Relaxed crystal structures

Lu2W3O12 (Pbcn), relaxed in HSE06:
{"group": "Pbcn", "cell": {"a": 13.983, "b": 9.948, "c": 10.03}, "sites": [["Lu", "8d", 0.1167, 0.2497, 0.0311], ["W", "4c", 0, 0.9725, 0.25], ["W", "8d", 0.143, 0.3887, 0.389], ["O", "8d", 0.0338, 0.3177, 0.4415], ["O", "8d", 0.0654, 0.1299, 0.8612], ["O", "8d", 0.0802, 0.0758, 0.1602], ["O", "8d", 0.1399, 0.4358, 0.9164], ["O", "8d", 0.1575, 0.3561, 0.2169], ["O", "8d", 0.2381, 0.3168, 0.4807]]}

Si3Te2O12 (R-3), relaxed in HSE06:
{"group": "R-3", "cell": {"a": 8.433, "c": 22.11}, "sites": [["Te", "6c", 0, 0, 0.1451], ["Te", "6c", 0, 0, 0.3594], ["Si", "18f", 0.2822, -0.0011, 0.2492], ["O", "18f", 0.1341, 0.9243, 0.1944], ["O", "18f", 0.1919, 1.0137, 0.3117], ["O", "18f", 0.4578, 0.2005, 0.2372], ["O", "18f", 0.3461, 0.8494, 0.256]]}

Ge3Te2O12 (R-3), relaxed in HSE06:
{"group": "R-3", "cell": {"a": 8.609, "c": 22.515}, "sites": [["Te", "6c", 0, 0, 0.1443], ["Te", "6c", 0, 0, 0.3618], ["Ge", "18f", 0.2794, -0.0017, 0.2485], ["O", "18f", 0.1141, 0.9057, 0.1933], ["O", "18f", 0.1882, 1.0077, 0.3161], ["O", "18f", 0.4576, 0.2163, 0.2369], ["O", "18f", 0.3591, 0.8506, 0.2531]]}

Ge3Te2O12 (P21/c), relaxed in HSE06:
{"group": "P2_1/n", "cell": {"a": 8.602, "b": 8.86, "c": 12.123, "beta": 90.8}, "sites": [["Te", "4e", 0.2476, 0.0277, 0.1158], ["Te", "4e", 0.2507, 0.4714, 0.8802], ["Ge", "4e", 0.97, 0.2488, 0.0112], ["Ge", "4e", 0.3927, 0.3813, 0.1487], ["Ge", "4e", 0.387, 0.1149, 0.8596], ["O", "4e", 0.3622, 0.4293, 0.0117], ["O", "4e", 0.3879, 0.184, 0.155], ["O", "4e", 0.2635, 0.483, 0.2306], ["O", "4e", 0.5824, 0.425, 0.1866], ["O", "4e", 0.2536, 0.0656, 0.9613], ["O", "4e", 0.3335, 0.294, 0.8164], ["O", "4e", 0.3692, -0.0075, 0.7497], ["O", "4e", 0.5822, 0.109, 0.9027], ["O", "4e", 0.0794, 0.1708, 0.1205], ["O", "4e", 0.0708, 0.3822, 0.9371], ["O", "4e", 0.8999, 0.1275, 0.9083], ["O", "4e", 0.808, 0.3356, 0.0667]]}

Ti3Te2O12 (R-3), relaxed in HSE06:
{"group": "R-3", "cell": {"a": 9.102, "c": 23.492}, "sites": [["Te", "6c", 0, 0, 0.1431], ["Te", "6c", 0, 0, 0.3577], ["Ti", "18f", 0.2806, 0.0002, 0.2498], ["O", "18f", 0.1402, 0.9503, 0.1901], ["O", "18f", 0.1871, 0.0394, 0.3109], ["O", "18f", 0.4794, 0.1903, 0.2365], ["O", "18f", 0.3018, 0.8173, 0.2623]]}

Ge3Te2O12 (P213), relaxed in HSE06:
{"group": "P2_13", "cell": {"a": 10.042}, "sites": [["Te", "4a", 0.5894, 0.5894, 0.5894], ["Te", "4a", 0.8659, 0.8659, 0.8659], ["Ge", "12b", 0.6297, 0.452, 0.2809], ["O", "12b", 0.6497, 0.4767, 0.4512], ["O", "12b", 0.7865, 0.4799, 0.2129], ["O", "12b", 0.5741, 0.2872, 0.2697], ["O", "12b", 0.5266, 0.5527, 0.1866]]}

B2Te3O12 (R-3m), relaxed in HSE06:
{"group": "R-3m", "cell": {"a": 7.003, "c": 19.156}, "sites": [["Te", "9e", 0.5, 0, 0], ["B", "6c", 0, 0, 0.2349], ["O", "18h", 0.5536, 0.4464, 0.0936], ["O", "18h", 0.7977, 0.2023, 0.9726]]}

Y2Te3O12 (Pbcn), relaxed in HSE06:
{"group": "Pbcn", "cell": {"a": 13.975, "b": 10.024, "c": 10.149}, "sites": [["Y", "8d", 0.1165, 0.2497, 0.0334], ["Te", "4c", 0, 0.9752, 0.25], ["Te", "8d", 0.1453, 0.3926, 0.3823], ["O", "8d", 0.0325, 0.3185, 0.4255], ["O", "8d", 0.0605, 0.1285, 0.8674], ["O", "8d", 0.0884, 0.0773, 0.1698], ["O", "8d", 0.14, 0.4304, 0.9086], ["O", "8d", 0.1694, 0.3627, 0.2107], ["O", "8d", 0.2366, 0.3204, 0.4843]]}

La2Te3O12 (C2/c), relaxed in HSE06:
{"group": "C2/c", "cell": {"a": 8.064, "b": 11.644, "c": 11.741, "beta": 109.7}, "sites": [["La", "8f", 0.3446, 0.3721, 0.3993], ["Te", "4e", 0, 0.1336, 0.25], ["Te", "8f", 0.1404, 0.3999, 0.0458], ["O", "8f", 0.1633, 0.0501, 0.2141], ["O", "8f", 0.1261, 0.2128, 0.3859], ["O", "8f", 0.2169, 0.3276, 0.1927], ["O", "8f", 0.3547, 0.4581, 0.0475], ["O", "8f", 0.055, 0.4691, 0.4214], ["O", "8f", 0.4499, 0.2127, 0.062]]}

La2Te3O12 (P21/c), relaxed in HSE06:
{"group": "P2_1/c", "cell": {"a": 8.219, "b": 10.995, "c": 12.231, "beta": 119.89}, "sites": [["La", "4e", 0.3036, 0.389, 0.276], ["La", "4e", 0.9197, 0.1297, 0.0599], ["Te", "4e", 0.1152, 0.098, 0.409], ["Te", "4e", 0.432, 0.1756, 0.1043], ["Te", "4e", 0.7985, 0.3431, 0.2299], ["O", "4e", 0.5575, 0.0678, 0.2307], ["O", "4e", 0.9374, 0.0461, 0.2519], ["O", "4e", 0.2368, 0.2092, 0.1348], ["O", "4e", 0.9281, 0.2267, 0.3826], ["O", "4e", 0.3097, 0.209, 0.4462], ["O", "4e", 0.6563, 0.2181, 0.0894], ["O", "4e", 0.5607, 0.3196, 0.2242], ["O", "4e", 0.9961, 0.2995, 0.2041], ["O", "4e", 0.1638, 0.4537, 0.0609], ["O", "4e", 0.3225, 0.4431, 0.479], ["O", "4e", 0.722, 0.4718, 0.1073], ["O", "4e", 0.8749, 0.4531, 0.3639]]}

Ac2Te3O12 (P21/c), relaxed in HSE06:
{"group": "P2_1/c", "cell": {"a": 7.54, "b": 11.421, "c": 12.733, "beta": 112.95}, "sites": [["Ac", "4e", 0.3346, 0.3793, 0.2896], ["Ac", "4e", 0.9147, 0.136, 0.0551], ["Te", "4e", 0.0731, 0.0856, 0.4303], ["Te", "4e", 0.4127, 0.1841, 0.0677], ["Te", "4e", 0.7978, 0.4057, 0.2092], ["O", "4e", 0.578, 0.0821, 0.1716], ["O", "4e", 1.0123, 0.0412, 0.2698], ["O", "4e", 0.2527, 0.2179, 0.144], ["O", "4e", 0.9038, 0.2021, 0.4196], ["O", "4e", 0.2813, 0.1877, 0.4509], ["O", "4e", 0.5698, 0.1876, -0.0164], ["O", "4e", 0.5618, 0.3271, 0.1715], ["O", "4e", 0.9718, 0.2936, 0.2161], ["O", "4e", 0.1251, 0.4601, 0.0863], ["O", "4e", 0.233, 0.4208, 0.4659], ["O", "4e", 0.7299, 0.462, 0.0599], ["O", "4e", 0.7969, 0.4537, 0.3456]]}

Ac2Te3O12 (C2/c), relaxed in HSE06:
{"group": "C2/c", "cell": {"a": 8.241, "b": 11.963, "c": 12.021, "beta": 110.21}, "sites": [["Ac", "8f", 0.3452, 0.3713, 0.3987], ["Te", "4e", 0, 0.1327, 0.25], ["Te", "8f", 0.1385, 0.4025, 0.0435], ["O", "8f", 0.1574, 0.0518, 0.2127], ["O", "8f", 0.1236, 0.2119, 0.3818], ["O", "8f", 0.2169, 0.3328, 0.1875], ["O", "8f", 0.3493, 0.457, 0.0449], ["O", "8f", 0.0532, 0.4689, 0.4235], ["O", "8f", 0.4525, 0.2074, 0.0615]]}

Ge3Te2O12 (P21/c), relaxed in HSEsol:
{"group": "P2_1/n", "cell": {"a": 8.517, "b": 8.816, "c": 11.988, "beta": 90.9}, "sites": [["Te", "4e", 0.2476, 0.0276, 0.1164], ["Te", "4e", 0.2507, 0.471, 0.8796], ["Ge", "4e", 0.9696, 0.2487, 0.0121], ["Ge", "4e", 0.3933, 0.3797, 0.1489], ["Ge", "4e", 0.3872, 0.1167, 0.8599], ["O", "4e", 0.3664, 0.4233, 0.0097], ["O", "4e", 0.3895, 0.1826, 0.1565], ["O", "4e", 0.2612, 0.4811, 0.2293], ["O", "4e", 0.5824, 0.4262, 0.189], ["O", "4e", 0.2514, 0.0686, 0.9612], ["O", "4e", 0.3309, 0.2936, 0.8132], ["O", "4e", 0.3732, -0.006, 0.7493], ["O", "4e", 0.5826, 0.1097, 0.9052], ["O", "4e", 0.0788, 0.1713, 0.1228], ["O", "4e", 0.0712, 0.3829, 0.9389], ["O", "4e", 0.9016, 0.1265, 0.9082], ["O", "4e", 0.8048, 0.3362, 0.0644]]}

Ge3Te2O12 (R-3), relaxed in HSE06:
{"group": "R-3", "cell": {"a": 4.842, "c": 25.678}, "sites": [["Ge", "6c", 0, 0, 0.3341], ["Ge", "3b", 0, 0, 0.5], ["Te", "6c", 0, 0, 0.0907], ["O", "18f", 0.3423, 0.0042, 0.039], ["O", "18f", 0.3202, 0.3439, 0.1244]]}

Ge3Te2O12 (P-6), relaxed in HSE06:
{"group": "P-6", "cell": {"a": 7.067, "c": 7.518}, "sites": [["Ge", "3j", 0.2866, 0.0785, 0], ["Te", "2i", "2/3", "1/3", 0.3226], ["O", "6l", 0.4438, 0.1052, 0.1873], ["O", "3j", 0.19, 0.2618, 0], ["O", "3k", 0.872, 0.5338, 0.5]]}
